Relaxed structures from a DFT study of an N vacancy near the interface of Al2O3 on GaN(0001)

They can include metastable forms and reference structures, such as a clean host or a free molecule. Learned potentials proposed many of the starting structures, and made any amorphous part.

A periodic cell (Al52Ga75H4N74O79, charge +3), relaxed in HSE06:
284
Lattice="11.4785 0 0 -0.4415 11.47 0 -0.3313 -0.3754 23.6772" pbc="T T T"
N 2.533 3.995 0.044
N 7.857 5.495 0.045
N 0.791 10.102 0.033
N 8.733 2.458 0.108
N 10.936 4.783 0.084
N 6.536 0.176 0.225
N 0.333 1.693 0.184
N 4.756 6.258 0.156
N 6.958 8.555 0.154
N 3.906 9.376 0.164
N 1.68 7.066 0.307
N 10.027 7.835 0.29
N 9.151 10.893 0.276
Ga 5.157 1.485 0.648
Ga 2.16 2.189 0.664
Ga 10.464 3.009 0.734
Ga 7.348 3.735 0.651
Ga 4.311 4.462 0.714
Ga 1.207 5.19 0.704
Ga 6.563 6.748 0.747
Ga 3.531 7.59 0.739
Ga 2.545 10.633 0.709
Ga 8.296 0.734 0.828
Ga 9.57 5.998 0.767
Ga 0.299 8.397 0.768
Ga 5.672 9.838 0.795
Ga 10.955 11.351 0.773
Ga 8.671 9.096 0.864
N 5.182 1.443 2.657
N 2.111 2.202 2.66
N 10.5 2.976 2.707
N 7.393 3.73 2.67
N 4.301 4.492 2.703
N 1.221 5.241 2.72
N 9.616 6.017 2.743
N 6.531 6.787 2.726
N 3.459 7.57 2.742
N 5.645 9.858 2.749
N 2.537 10.62 2.699
N 10.951 11.377 2.733
N 8.287 0.692 2.766
N 0.341 8.341 2.767
N 8.722 9.094 2.803
Ga 1.676 7.042 2.898
Ga 6.509 0.194 3.339
Ga 3.436 0.939 3.314
Ga 0.351 1.704 3.328
Ga 8.72 2.484 3.341
Ga 5.642 3.212 3.31
Ga 2.56 3.962 3.322
Ga 10.924 4.744 3.349
Ga 7.84 5.492 3.333
Ga 4.778 6.256 3.318
Ga 3.874 9.38 3.331
Ga 10.036 7.798 3.356
Ga 6.95 8.57 3.374
Ga 0.797 10.134 3.37
Ga 9.174 10.89 3.376
N 6.52 0.195 5.298
N 3.431 0.919 5.288
N 0.35 1.713 5.303
N 8.728 2.468 5.307
N 5.636 3.229 5.283
N 2.549 3.979 5.302
N 10.936 4.755 5.322
N 7.867 5.507 5.298
N 4.765 6.274 5.29
N 10.051 7.799 5.325
N 6.944 8.582 5.331
N 3.861 9.369 5.3
N 0.788 10.119 5.331
N 9.185 10.881 5.337
Ga 5.19 1.453 5.946
Ga 7.4 3.731 5.949
Ga 4.326 4.484 5.944
Ga 11.363 -0.027 5.996
Ga 8.283 0.686 5.96
Ga 2.12 2.142 5.978
Ga 10.462 2.925 5.98
Ga 9.604 6.016 5.99
Ga 6.588 6.777 5.951
Ga 8.686 9.115 5.973
Ga 5.669 9.916 5.957
Ga 2.548 10.637 5.996
Ga 1.131 4.867 6.133
Ga 3.811 7.674 6.068
Ga 0.052 8.601 6.129
N -0.072 -0.098 7.941
N 8.295 0.664 7.905
N 5.174 1.446 7.886
N 2.095 2.2 7.928
N 10.521 2.953 7.929
N 7.416 3.737 7.892
N 4.313 4.506 7.871
N 9.605 6.017 7.922
N 6.537 6.81 7.884
N 3.426 7.568 7.891
N 8.766 9.084 7.913
N 5.627 9.875 7.892
N 2.529 10.627 7.925
N 1.214 5.246 7.967
N 0.339 8.315 7.95
Ga 5.645 3.221 8.514
Ga 4.79 6.267 8.529
Ga 6.974 8.615 8.533
Ga 6.514 0.205 8.565
Ga 3.43 0.935 8.601
Ga 8.732 2.446 8.552
Ga 2.603 3.952 8.593
Ga 10.864 4.736 8.633
Ga 7.834 5.516 8.579
Ga 1.674 7.051 8.583
Ga 10.029 7.772 8.634
Ga 3.867 9.394 8.578
Ga 9.191 10.879 8.595
Ga 0.346 1.669 8.653
Ga 0.799 10.114 8.664
N 5.634 3.253 10.425
N 4.785 6.317 10.423
N 6.99 8.667 10.448
N 6.489 0.246 10.496
N 3.398 0.922 10.538
N 8.746 2.454 10.474
N 2.604 3.975 10.519
N 7.815 5.532 10.524
N 1.699 7.027 10.533
N 3.853 9.373 10.486
N 9.222 10.882 10.527
N 0.346 1.633 10.628
N 10.876 4.742 10.569
N 10.068 7.75 10.553
N 0.803 10.015 10.593
Ga 1.225 5.215 11.029
Ga 7.394 3.714 11.064
Ga 4.388 4.547 11.1
Ga 6.518 6.872 11.098
Ga 3.494 7.586 11.103
Ga 8.77 9.114 11.121
Ga 5.637 9.925 11.084
Ga 8.281 0.672 11.181
Ga 5.152 1.519 11.175
Ga 2.125 2.205 11.228
Ga 10.473 2.921 11.175
Ga 2.541 10.613 11.238
Ga 9.529 6.019 11.31
Ga 0.338 8.232 11.279
Ga -0.513 11.27 11.329
H 8.319 0.614 12.717
O 1.1 5.043 12.844
O 6.601 7.408 12.842
O 4.788 1.943 12.93
O 7.318 3.357 12.87
O 4.789 4.78 12.922
O 3.899 7.511 12.885
O 9.089 8.964 12.933
O 5.323 10.01 12.881
O 1.834 2.465 13.044
O 10.394 3.014 13.088
O 9.038 6.137 13.143
O -0.239 10.716 13.109
O 2.553 10.828 13.098
O 0.238 7.845 13.155
Al 8.155 7.682 13.694
Al 5.605 3.296 13.758
Al 0.509 3.604 13.807
Al 5.308 8.403 13.824
Al 8.716 2.909 13.909
Al 4.058 6.077 13.921
Al 0.855 6.387 13.963
Al 4.156 10.914 13.959
Al 10.577 9.211 14.1
Al 1.136 11.122 14.345
Al 2.842 2.389 14.529
O 8.667 1.329 14.749
O -0.273 5.233 14.834
O 2.459 6.19 14.75
Al 9.35 5.742 14.929
O 6.976 8.637 14.86
O 5.546 0.488 15.007
O 4.127 3.578 14.993
O 4.264 9.437 14.979
O 5.098 6.878 15.064
O 9.639 7.629 15.106
O 3.067 0.725 15.201
O 0.441 0.766 15.23
O 6.675 2.982 15.217
O 8.973 4.035 15.188
O 0.702 9.584 15.231
O 9.453 10.263 15.23
Al 10.161 0.521 15.394
O 1.367 3.138 15.351
Al 7.038 1.176 15.591
O 7.544 5.964 15.676
Al 7.971 9.655 15.946
Al 6.511 7.34 16.137
Al 7.459 4.238 16.287
Al 4.517 0.848 16.498
Al 2.463 6.514 16.49
Al -0.115 5.131 16.637
O 7.262 11.106 16.559
Al 0.636 2.019 16.656
Al 4.33 3.957 16.722
Al 4.092 9.178 16.667
O 10.332 1.541 16.823
O 0.757 6.625 16.795
O 2.634 8.222 16.854
Al 0.963 8.99 16.876
O 9.761 5.833 16.977
Al 9.599 7.612 17.033
O 7.965 8.293 17.093
O 6.155 1.452 17.202
O 3.805 2.363 17.275
O 5.905 4.529 17.353
O 3.202 5.208 17.417
O 5.336 8.066 17.362
O 10.745 8.896 17.441
O 0.1 3.646 17.529
O 3.991 10.766 17.47
O 8.494 3.841 17.778
Al 9.5 2.455 18.041
Al 7.13 0.362 18.074
O 1.513 1.435 18.156
O 1.536 9.828 18.459
Al 9.057 5.363 18.712
O 8.483 1.168 18.761
Al 3.271 2.309 18.954
O 9.684 7.197 19.02
Al 5.066 7.684 19.068
Al 10.282 9.337 19.105
Al 1.538 -0.032 19.185
Al 5.879 4.636 19.172
O 5.908 10.789 19.254
O -0.629 11.046 19.292
Al 0.311 3.464 19.376
O 2.146 3.677 19.419
Al 2.914 5.331 19.369
O 4.637 6.015 19.429
O 1.638 6.644 19.434
O 8.696 10.125 19.406
Al 4.095 10.655 19.358
O 10.538 2.217 19.482
O 10.677 4.943 19.535
O 3.74 8.815 19.46
O 3.386 0.594 19.601
Al 1.928 8.448 19.642
Al 9.862 0.513 19.684
O 4.804 3.271 19.661
O 7.514 5.206 19.705
Al -0.217 6.676 19.836
Al 7.114 9.688 19.87
O 6.488 8.1 19.952
O 0.094 8.516 20.09
O 1.578 -0.291 21.131
O 0.522 3.591 21.318
O 3.024 5.163 21.308
O 3.98 10.63 21.326
O 9.326 0.641 21.419
O 6.717 2.068 21.356
Al 5.233 2.933 21.517
O 5.796 4.758 21.544
O 2.023 8.633 21.475
Al 3.162 0.454 21.646
O 3.418 2.277 21.554
O 8.933 3.854 21.581
Al 7.585 5.125 21.623
O 10.793 6.339 21.586
O 7.235 9.756 21.646
O 8.008 6.912 21.736
Al 0.466 9.591 21.737
Al 2.237 3.634 21.792
Al 10.587 4.52 21.833
O 4.828 7.639 21.758
O 10.028 9.264 21.77
Al 8.333 2.131 21.889
Al 4.48 5.891 21.95
Al 6.625 8.068 21.876
Al 3.659 9.004 21.961
Al 9.611 7.531 22.127
Al 8.76 10.48 22.121
H -0.023 1.298 22.842
H 6.241 -0.226 22.882
H 1.338 6.728 22.961
N 3.091 0.511 23.645
N 5.258 2.862 23.659

A periodic cell (Al52Ga75H4N74O79, charge +2, net moment 1 μB), relaxed in HSE06:
284
Lattice="11.4785 0 0 -0.4415 11.47 0 -0.3313 -0.3754 23.6772" pbc="T T T"
N 7.859 5.498 0.046
N 0.793 10.095 0.038
N 8.738 2.458 0.112
N 2.529 4.002 0.064
N 10.946 4.786 0.107
N 6.538 0.175 0.23
N 0.335 1.691 0.19
N 4.751 6.264 0.165
N 6.961 8.556 0.154
N 3.905 9.371 0.178
N 1.682 7.066 0.277
N 10.038 7.834 0.294
N 9.153 10.892 0.279
Ga 5.159 1.485 0.658
Ga 2.159 2.192 0.68
Ga 7.351 3.737 0.659
Ga 4.312 4.466 0.729
Ga 1.217 5.221 0.746
Ga 2.546 10.633 0.721
Ga 8.298 0.734 0.838
Ga 10.47 3.009 0.75
Ga 9.572 6.001 0.781
Ga 6.56 6.751 0.756
Ga 3.504 7.583 0.77
Ga 0.323 8.376 0.794
Ga 5.671 9.834 0.808
Ga 10.96 11.345 0.782
Ga 8.678 9.092 0.871
N 5.184 1.443 2.66
N 2.111 2.205 2.667
N 10.503 2.976 2.715
N 7.396 3.73 2.672
N 4.304 4.492 2.707
N 1.225 5.255 2.739
N 9.614 6.017 2.748
N 6.53 6.789 2.729
N 2.539 10.624 2.702
N 10.954 11.376 2.736
N 8.289 0.693 2.772
N 3.45 7.569 2.753
N 0.348 8.337 2.775
N 8.724 9.093 2.804
N 5.648 9.857 2.756
Ga 1.678 7.046 3.127
Ga 3.435 0.942 3.326
Ga 0.353 1.702 3.341
Ga 5.643 3.213 3.318
Ga 2.56 3.966 3.337
Ga 7.838 5.495 3.343
Ga 4.776 6.261 3.332
Ga 3.874 9.378 3.346
Ga 6.509 0.192 3.351
Ga 8.723 2.485 3.353
Ga 10.927 4.747 3.364
Ga 10.041 7.799 3.368
Ga 6.954 8.571 3.386
Ga 0.799 10.131 3.382
Ga 9.177 10.889 3.385
N 6.517 0.186 5.306
N 3.426 0.932 5.293
N 0.35 1.7 5.309
N 8.737 2.471 5.316
N 5.639 3.228 5.285
N 2.545 3.987 5.307
N 10.941 4.757 5.328
N 7.854 5.514 5.303
N 4.754 6.282 5.296
N 10.064 7.799 5.329
N 6.96 8.584 5.336
N 3.858 9.361 5.307
N 0.791 10.109 5.335
N 9.186 10.88 5.339
Ga 5.189 1.45 5.947
Ga 7.403 3.734 5.949
Ga 4.324 4.489 5.936
Ga 11.374 -0.057 5.997
Ga 8.286 0.684 5.96
Ga 2.109 2.171 5.979
Ga 10.488 2.94 5.982
Ga 9.601 6.019 5.979
Ga 6.558 6.79 5.952
Ga 3.61 7.618 6.004
Ga 8.718 9.107 5.975
Ga 5.655 9.89 5.959
Ga 2.548 10.639 5.986
Ga 1.178 5.062 6.063
Ga 0.198 8.463 6.06
N -0.072 -0.097 7.944
N 8.295 0.666 7.907
N 5.174 1.448 7.888
N 2.096 2.201 7.93
N 10.521 2.953 7.933
N 7.415 3.739 7.893
N 4.312 4.509 7.867
N 9.606 6.019 7.916
N 6.537 6.812 7.887
N 3.42 7.569 7.889
N 0.346 8.311 7.942
N 8.766 9.087 7.916
N 5.629 9.877 7.896
N 2.531 10.629 7.921
N 1.216 5.257 7.958
Ga 8.734 2.449 8.545
Ga 5.641 3.228 8.509
Ga 4.78 6.281 8.508
Ga 6.975 8.616 8.524
Ga 6.513 0.204 8.559
Ga 3.428 0.935 8.594
Ga 0.348 1.67 8.644
Ga 2.59 3.963 8.57
Ga 10.88 4.74 8.608
Ga 7.837 5.521 8.569
Ga 1.675 7.053 8.585
Ga 10.043 7.779 8.611
Ga 3.866 9.382 8.558
Ga 0.796 10.103 8.641
Ga 9.193 10.88 8.587
N 5.632 3.256 10.424
N 4.782 6.32 10.413
N 6.99 8.668 10.445
N 6.488 0.248 10.496
N 3.398 0.926 10.536
N 8.743 2.456 10.472
N 2.601 3.978 10.508
N 7.814 5.534 10.519
N 1.698 7.029 10.544
N 10.071 7.753 10.542
N 3.852 9.374 10.478
N 9.221 10.885 10.524
N 0.346 1.636 10.626
N 10.876 4.744 10.557
N 0.804 10.016 10.582
Ga 1.224 5.217 11.02
Ga 7.393 3.717 11.057
Ga 4.383 4.553 11.086
Ga 6.515 6.873 11.083
Ga 3.493 7.588 11.095
Ga 8.772 9.113 11.107
Ga 5.635 9.925 11.072
Ga 8.281 0.674 11.174
Ga 5.151 1.522 11.169
Ga 2.124 2.212 11.219
Ga 10.473 2.925 11.16
Ga 2.541 10.615 11.223
Ga 9.531 6.021 11.292
Ga 0.339 8.235 11.269
Ga -0.511 11.271 11.313
H 8.321 0.627 12.71
O 1.096 5.04 12.84
O 6.597 7.402 12.834
O 4.796 1.942 12.929
O 7.317 3.367 12.869
O 4.775 4.779 12.918
O 3.894 7.509 12.883
O 9.087 8.963 12.924
O 5.327 10.002 12.875
O 1.835 2.468 13.044
O 10.392 3.012 13.081
O 9.037 6.138 13.135
O -0.239 10.713 13.098
O 2.557 10.834 13.093
O 0.235 7.85 13.157
Al 8.152 7.68 13.678
Al 5.602 3.301 13.75
Al 0.505 3.601 13.8
Al 5.305 8.394 13.815
Al 8.717 2.907 13.898
Al 4.045 6.076 13.918
Al 4.162 10.902 13.948
Al 0.845 6.384 13.955
Al 10.577 9.21 14.084
Al 1.135 11.133 14.326
Al 2.835 2.398 14.533
O 8.661 1.33 14.747
O -0.283 5.232 14.828
O 2.445 6.197 14.754
Al 9.343 5.741 14.92
O 6.975 8.63 14.853
O 5.538 0.48 15.006
O 4.123 3.583 14.995
O 4.26 9.429 14.974
O 5.094 6.873 15.057
O 9.643 7.627 15.102
O 3.053 0.738 15.209
O 0.429 0.776 15.202
O 6.666 2.98 15.217
O 8.974 4.029 15.183
O 0.706 9.607 15.231
O 9.45 10.256 15.22
Al 10.152 0.512 15.381
O 1.356 3.143 15.356
Al 7.03 1.174 15.586
O 7.536 5.954 15.664
Al 7.97 9.648 15.94
Al 6.509 7.333 16.128
Al 7.462 4.231 16.286
Al 4.509 0.844 16.496
Al 2.441 6.502 16.5
Al 0.628 1.996 16.647
Al -0.14 5.094 16.632
O 7.261 11.1 16.553
Al 4.338 3.958 16.724
Al 4.081 9.167 16.663
O 10.329 1.49 16.833
O 0.751 6.554 16.844
O 2.607 8.221 16.848
Al 0.971 9.053 16.883
O 9.744 5.829 16.968
Al 9.611 7.611 17.025
O 7.97 8.285 17.084
O 6.151 1.443 17.198
O 3.81 2.364 17.278
O 5.914 4.523 17.36
O 3.218 5.211 17.416
O 5.332 8.06 17.355
O 10.758 8.898 17.439
O 0.039 3.598 17.521
O 3.982 10.759 17.463
O 8.5 3.831 17.775
Al 9.53 2.457 18.034
Al 7.139 0.363 18.07
O 1.51 1.419 18.143
O 1.544 9.844 18.468
Al 9.059 5.361 18.703
O 8.488 1.175 18.757
Al 3.277 2.315 18.959
O 9.692 7.209 19.01
Al 5.067 7.683 19.066
Al 10.276 9.321 19.11
Al 1.532 -0.025 19.198
Al 5.883 4.638 19.182
O 5.906 10.793 19.25
O -0.632 11.034 19.303
Al 0.307 3.467 19.381
O 2.137 3.68 19.388
Al 2.921 5.327 19.371
O 4.642 6.016 19.427
O 1.655 6.646 19.448
O 3.741 8.816 19.444
O 8.689 10.122 19.391
Al 4.091 10.655 19.355
O 10.546 2.208 19.495
O 10.69 4.952 19.496
O 3.387 0.6 19.604
Al 1.933 8.449 19.647
Al 9.859 0.508 19.683
O 4.801 3.276 19.667
O 7.523 5.205 19.706
Al -0.208 6.672 19.826
O 6.488 8.102 19.949
Al 7.11 9.691 19.871
O 0.101 8.511 20.088
O 1.577 -0.285 21.137
O 0.528 3.608 21.318
O 3.034 5.151 21.308
O 3.977 10.628 21.326
O 9.32 0.637 21.418
O 6.723 2.086 21.356
Al 5.233 2.942 21.532
O 5.8 4.767 21.544
O 2.029 8.643 21.475
O 3.411 2.283 21.557
O 8.947 3.858 21.588
Al 7.592 5.128 21.633
O 10.786 6.329 21.574
O 7.236 9.758 21.645
Al 3.163 0.456 21.657
O 8.013 6.917 21.735
Al 0.469 9.592 21.748
Al 2.236 3.64 21.827
O 4.827 7.642 21.756
O 10.028 9.263 21.763
Al 8.338 2.134 21.895
Al 10.596 4.521 21.874
Al 6.627 8.069 21.881
Al 4.479 5.895 21.965
Al 3.66 9.006 21.983
Al 9.619 7.529 22.135
Al 8.761 10.479 22.129
H -0.02 1.296 22.848
H 6.243 -0.23 22.888
H 1.344 6.722 22.934
N 3.091 0.513 23.65
N 5.259 2.865 23.659

A periodic cell (Al52Ga75H4N74O79, charge +1), relaxed in HSE06:
284
Lattice="11.4785 0 0 -0.4415 11.47 0 -0.3313 -0.3754 23.6772" pbc="T T T"
N 7.86 5.5 0.049
N 0.794 10.087 0.048
N 8.741 2.459 0.118
N 2.524 4.009 0.083
N 10.955 4.788 0.13
N 6.538 0.174 0.237
N 0.336 1.689 0.198
N 4.745 6.269 0.178
N 6.963 8.556 0.158
N 3.903 9.365 0.192
N 1.683 7.065 0.27
N 10.047 7.834 0.302
N 9.155 10.892 0.283
Ga 5.159 1.486 0.669
Ga 2.159 2.196 0.696
Ga 7.353 3.739 0.669
Ga 4.312 4.469 0.745
Ga 2.545 10.632 0.737
Ga 8.3 0.733 0.848
Ga 10.474 3.01 0.767
Ga 1.224 5.244 0.794
Ga 9.573 6.004 0.798
Ga 6.556 6.753 0.768
Ga 3.483 7.577 0.812
Ga 0.341 8.36 0.831
Ga 5.669 9.831 0.822
Ga 10.964 11.34 0.794
Ga 8.683 9.088 0.88
N 5.185 1.444 2.665
N 2.111 2.208 2.674
N 10.505 2.977 2.724
N 7.396 3.731 2.676
N 4.306 4.492 2.714
N 6.528 6.79 2.734
N 2.54 10.627 2.708
N 10.955 11.375 2.742
N 8.289 0.694 2.779
N 1.229 5.274 2.765
N 9.611 6.017 2.755
N 3.434 7.566 2.773
N 0.359 8.327 2.792
N 8.726 9.092 2.809
N 5.648 9.856 2.764
Ga 3.434 0.943 3.336
Ga 5.642 3.215 3.326
Ga 4.767 6.268 3.349
Ga 6.509 0.189 3.363
Ga 0.354 1.7 3.354
Ga 8.726 2.487 3.366
Ga 2.555 3.975 3.353
Ga 10.933 4.751 3.381
Ga 7.836 5.498 3.354
Ga 1.678 7.048 3.362
Ga 10.05 7.8 3.382
Ga 6.956 8.57 3.399
Ga 3.871 9.371 3.364
Ga 0.8 10.123 3.395
Ga 9.179 10.887 3.394
N 6.515 0.179 5.314
N 3.422 0.941 5.3
N 0.35 1.691 5.315
N 8.743 2.474 5.324
N 5.641 3.226 5.29
N 2.538 4 5.316
N 10.95 4.763 5.338
N 7.843 5.519 5.309
N 4.737 6.291 5.306
N 10.079 7.798 5.336
N 6.969 8.585 5.343
N 3.852 9.349 5.318
N 0.793 10.093 5.342
N 9.188 10.879 5.344
Ga 5.188 1.449 5.948
Ga 4.319 4.495 5.93
Ga 3.438 7.571 5.946
Ga 11.386 -0.081 5.996
Ga 8.288 0.682 5.96
Ga 2.102 2.198 5.978
Ga 10.508 2.956 5.981
Ga 7.405 3.737 5.951
Ga 1.217 5.23 5.999
Ga 9.601 6.021 5.971
Ga 6.529 6.798 5.951
Ga 0.323 8.344 5.998
Ga 8.744 9.096 5.975
Ga 5.639 9.869 5.958
Ga 2.547 10.638 5.978
N -0.072 -0.097 7.945
N 8.294 0.668 7.91
N 5.174 1.45 7.891
N 2.095 2.204 7.932
N 10.521 2.953 7.935
N 7.413 3.74 7.897
N 4.312 4.51 7.866
N 1.218 5.27 7.942
N 9.604 6.02 7.913
N 6.535 6.814 7.889
N 3.41 7.569 7.878
N 0.354 8.305 7.926
N 8.767 9.088 7.919
N 5.629 9.878 7.899
N 2.532 10.632 7.919
Ga 8.736 2.452 8.539
Ga 5.636 3.232 8.505
Ga 2.577 3.976 8.546
Ga 4.768 6.295 8.487
Ga 6.977 8.616 8.516
Ga 3.862 9.369 8.537
Ga 6.511 0.203 8.554
Ga 3.424 0.935 8.586
Ga 0.349 1.669 8.635
Ga 10.895 4.747 8.583
Ga 7.837 5.526 8.56
Ga 1.675 7.056 8.59
Ga 10.058 7.784 8.588
Ga 0.794 10.09 8.617
Ga 9.194 10.88 8.58
N 5.63 3.258 10.425
N 4.779 6.323 10.404
N 6.99 8.67 10.442
N 6.487 0.25 10.496
N 3.397 0.928 10.535
N 8.741 2.459 10.471
N 2.597 3.981 10.498
N 10.877 4.746 10.547
N 7.813 5.536 10.516
N 10.072 7.754 10.533
N 3.851 9.374 10.47
N 9.219 10.887 10.522
N 0.345 1.637 10.624
N 1.698 7.03 10.555
N 0.803 10.016 10.572
Ga 1.222 5.217 11.012
Ga 10.473 2.93 11.147
Ga 7.391 3.72 11.051
Ga 4.378 4.559 11.072
Ga 6.512 6.874 11.07
Ga 3.492 7.589 11.087
Ga 8.774 9.111 11.093
Ga 5.631 9.925 11.06
Ga 8.281 0.675 11.167
Ga 5.148 1.524 11.165
Ga 2.122 2.216 11.207
Ga 2.539 10.615 11.209
Ga 9.532 6.023 11.275
Ga 0.338 8.237 11.26
Ga -0.509 11.27 11.299
H 8.321 0.635 12.706
O 1.093 5.037 12.837
O 6.592 7.397 12.828
O 4.796 1.94 12.932
O 7.315 3.371 12.869
O 4.765 4.778 12.915
O 3.89 7.51 12.881
O 9.085 8.963 12.917
O 5.326 9.999 12.871
O 1.838 2.468 13.04
O 10.392 3.012 13.076
O 9.037 6.139 13.13
O -0.239 10.709 13.09
O 2.557 10.836 13.089
O 0.231 7.853 13.158
Al 5.601 3.304 13.744
Al 8.149 7.678 13.665
Al 0.507 3.596 13.792
Al 5.302 8.39 13.806
Al 8.719 2.907 13.888
Al 4.037 6.077 13.914
Al 0.84 6.382 13.946
Al 4.164 10.898 13.941
Al 10.575 9.208 14.072
Al 1.133 11.134 14.314
Al 2.838 2.399 14.527
O 8.659 1.333 14.747
O -0.286 5.235 14.828
O 2.437 6.2 14.754
O 6.974 8.627 14.848
Al 9.34 5.742 14.914
O 5.535 0.475 15.006
O 4.122 3.585 14.997
O 4.259 9.426 14.973
O 5.091 6.871 15.053
O 9.643 7.627 15.1
O 3.049 0.743 15.212
O 0.424 0.779 15.186
O 6.66 2.98 15.218
O 8.972 4.027 15.179
O 0.708 9.617 15.232
O 9.448 10.253 15.212
Al 10.149 0.509 15.372
O 1.354 3.143 15.354
Al 7.027 1.174 15.584
O 7.531 5.95 15.662
Al 7.97 9.644 15.934
Al 6.506 7.33 16.122
Al 7.463 4.227 16.286
Al 4.506 0.842 16.496
Al 2.431 6.496 16.502
O 7.262 11.097 16.549
Al 0.628 1.985 16.64
Al -0.152 5.081 16.633
Al 4.342 3.957 16.726
Al 4.076 9.163 16.661
O 10.33 1.468 16.834
O 2.597 8.22 16.843
O 0.75 6.526 16.87
Al 0.972 9.074 16.886
O 9.735 5.829 16.963
Al 9.614 7.611 17.022
O 7.97 8.282 17.079
O 6.152 1.437 17.198
O 3.815 2.364 17.284
O 5.918 4.519 17.366
O 3.225 5.213 17.413
O 5.33 8.058 17.351
O 10.762 8.9 17.438
O 0.015 3.577 17.514
O 3.979 10.757 17.462
O 8.505 3.826 17.773
Al 9.548 2.459 18.029
Al 7.145 0.361 18.068
O 1.509 1.406 18.132
O 1.546 9.848 18.472
Al 9.06 5.36 18.701
O 8.494 1.178 18.752
Al 3.285 2.319 18.967
O 9.693 7.216 19.006
Al 5.067 7.683 19.065
Al 10.274 9.314 19.115
Al 1.53 -0.024 19.205
Al 5.886 4.639 19.19
O 5.906 10.796 19.249
O -0.634 11.029 19.31
Al 0.306 3.473 19.384
O 2.133 3.681 19.37
Al 2.925 5.325 19.375
O 4.645 6.016 19.422
O 3.741 8.816 19.434
O 8.685 10.121 19.384
Al 4.089 10.655 19.358
O 10.553 2.206 19.5
O 10.699 4.96 19.468
O 1.663 6.646 19.457
O 3.388 0.603 19.606
Al 9.858 0.507 19.684
O 4.801 3.279 19.675
O 7.529 5.202 19.71
Al 1.935 8.449 19.653
Al -0.205 6.67 19.823
O 6.487 8.103 19.95
Al 7.109 9.692 19.875
O 0.104 8.507 20.088
O 1.577 -0.285 21.141
O 0.531 3.622 21.319
O 3.041 5.144 21.31
O 3.973 10.624 21.329
O 9.317 0.636 21.418
O 6.729 2.102 21.358
Al 5.234 2.949 21.549
O 5.8 4.777 21.547
O 2.032 8.647 21.477
O 3.404 2.286 21.56
O 8.958 3.862 21.596
Al 7.597 5.131 21.646
O 10.781 6.323 21.569
O 7.238 9.759 21.646
Al 3.161 0.457 21.669
O 8.017 6.921 21.737
O 4.826 7.644 21.758
O 10.028 9.263 21.761
Al 0.472 9.591 21.764
Al 8.343 2.139 21.905
Al 2.233 3.645 21.856
Al 10.605 4.523 21.911
Al 6.628 8.07 21.89
Al 4.475 5.899 21.985
Al 3.658 9.005 22.004
Al 9.625 7.528 22.148
Al 8.763 10.479 22.137
H 6.244 -0.233 22.895
H -0.019 1.294 22.856
H 1.346 6.718 22.928
N 3.091 0.514 23.655
N 5.258 2.867 23.66
